Relaxed structures: Pn-3m Cu2O(110) on F-43m NbRuSb(110)

1 cell of Cu2O(110) on 1 of NbRuSb(110), with [001] along [1-10]; the film is strained by +2.6% and +2.6% in the plane and −4.5% along its normal. The learned potential PET-MAD placed the film on the substrate, for up to three pairs of terminations. DFT then relaxed up to 6 Å on each side of the interface, with the rest of the substrate held and the rest of the film rigid, and the same atoms of each slab alone.

The interface (32 Cu, 11 Nb, 16 O, 11 Ru and 11 Sb atoms), relaxed in r2SCAN+rVV10:
81
Lattice="4.3486 0 0 0 6.1499 0 0 0 60.48" pbc="T T F"
Sb 4.347 3.187 7.718
Nb 0 0.055 8.005
Ru 2.178 1.536 8.028
Nb 2.175 3.064 9.974
Ru 0 4.665 10.033
Sb 2.175 6.14 10.099
Nb 0 0.014 12.236
Ru 2.173 1.543 12.235
Sb 0 3.084 12.192
Sb 2.174 0 14.383
Nb 2.174 3.075 14.383
Ru 0 4.612 14.383
Nb 0 0 16.557
Ru 2.174 1.538 16.557
Sb 0 3.075 16.557
Sb 2.174 0 18.731
Nb 2.174 3.075 18.731
Ru 0 4.612 18.731
Nb 0 0 20.906
Ru 2.174 1.538 20.906
Sb 0 3.075 20.906
Sb 2.174 0 23.08
Nb 2.174 3.075 23.08
Ru 0 4.612 23.08
Sb 0.009 3.072 25.244
Ru 2.184 1.536 25.254
Nb 0.005 6.149 25.256
Nb 2.195 3.059 27.425
Ru 0.005 4.626 27.4
Sb 2.176 6.115 27.416
Ru 2.182 1.521 29.498
Sb 0.077 3.149 29.552
Nb 4.32 0.122 29.692
Cu 2.809 3.312 31.322
O 4.134 6.118 31.731
Cu 0.87 1.432 32.162
Cu 0.595 4.516 32.288
O 1.634 3.02 32.75
Cu 3.093 0.022 33.285
Cu 3.094 3.13 33.859
O 2.105 0.084 34.861
Cu 1.062 1.607 35.028
Cu 1.054 4.721 35.02
O 0.057 3.165 35.145
Cu 3.102 0.098 36.426
Cu 3.101 3.173 36.426
O 4.253 0.098 37.858
Cu 0.93 1.633 37.859
O 1.949 3.173 37.858
Cu 0.928 4.713 37.858
Cu 3.101 0.098 39.289
Cu 3.102 3.173 39.289
O 1.949 0.098 40.721
Cu 0.928 1.638 40.721
O 4.253 3.173 40.721
Cu 0.93 4.708 40.722
Cu 3.102 0.098 42.152
Cu 3.101 3.173 42.152
O 4.253 0.098 43.584
Cu 0.93 1.633 43.585
O 1.949 3.173 43.584
Cu 0.928 4.713 43.584
Cu 3.101 0.098 45.015
Cu 3.102 3.173 45.015
O 1.949 0.098 46.447
Cu 0.928 1.638 46.447
O 4.253 3.173 46.447
Cu 0.93 4.708 46.448
Cu 3.102 0.098 47.878
Cu 3.101 3.173 47.878
O 4.294 0.102 49.256
Cu 1.006 1.621 49.294
Cu 1.002 4.729 49.291
O 2.017 3.176 49.352
Cu 2.95 0.096 50.543
Cu 3.207 3.176 50.783
Cu 1.102 1.702 52.066
Cu 1.099 4.649 52.069
O 2.026 0.099 52.191
O 0.057 3.175 52.153
Cu 3.831 0.101 52.794

The strained slab of Pn-3m Cu2O(110) alone (32 Cu and 16 O atoms), relaxed in r2SCAN+rVV10:
48
Lattice="4.3486 0 0 0 6.1499 0 0 0 34.56" pbc="T T F"
Cu 3.87 3.238 6.654
O 2.064 3.235 7.204
O 0.117 0.16 7.283
Cu 1.148 1.64 7.361
Cu 1.15 4.831 7.362
Cu 3.299 0.158 8.685
Cu 2.959 3.229 8.889
O 2.063 0.154 10.077
Cu 1.034 1.701 10.141
Cu 1.034 4.756 10.141
O 4.324 3.229 10.163
Cu 3.145 0.152 11.555
Cu 3.144 3.227 11.556
O 4.296 0.152 12.988
Cu 0.973 1.687 12.988
O 1.992 3.227 12.988
Cu 0.971 4.766 12.987
Cu 3.144 0.152 14.419
Cu 3.145 3.227 14.418
O 1.992 0.152 15.851
Cu 0.971 1.691 15.85
O 4.296 3.227 15.851
Cu 0.973 4.762 15.851
Cu 3.145 0.152 17.281
Cu 3.144 3.227 17.282
O 4.296 0.152 18.714
Cu 0.973 1.687 18.714
O 1.992 3.227 18.714
Cu 0.971 4.766 18.713
Cu 3.144 0.152 20.145
Cu 3.145 3.227 20.144
O 1.992 0.152 21.577
Cu 0.971 1.691 21.576
O 4.296 3.227 21.577
Cu 0.973 4.762 21.577
Cu 3.145 0.152 23.007
Cu 3.144 3.227 23.008
O 4.337 0.156 24.385
Cu 1.049 1.675 24.424
Cu 1.045 4.783 24.421
O 2.06 3.23 24.481
Cu 2.993 0.15 25.672
Cu 3.25 3.23 25.912
Cu 1.145 1.756 27.195
Cu 1.142 4.702 27.198
O 2.069 0.153 27.32
O 0.1 3.229 27.283
Cu 3.874 0.155 27.924
